Relaxed crystal structures

Y5Si3 (P63/mcm), relaxed in revTPSS:
{"group": "P6_3/mcm", "cell": {"a": 8.425, "c": 6.324}, "sites": [["Y", "4d", "1/3", "2/3", 0], ["Y", "6g", 0.2437, 0, 0.25], ["Si", "6g", 0.6051, 0, 0.25]]}

Y3Si (P42/n), relaxed in r2SCAN:
{"group": "P4_2/n", "origin": 2, "cell": {"a": 11.98, "c": 6.105}, "sites": [["Y", "8g", 0.1654, 0.634, 0.7157], ["Y", "8g", 0.1132, 0.2856, 0.5228], ["Y", "8g", 0.0788, 0.5337, 0.228], ["Si", "8g", 0.0478, 0.296, 0.036]]}
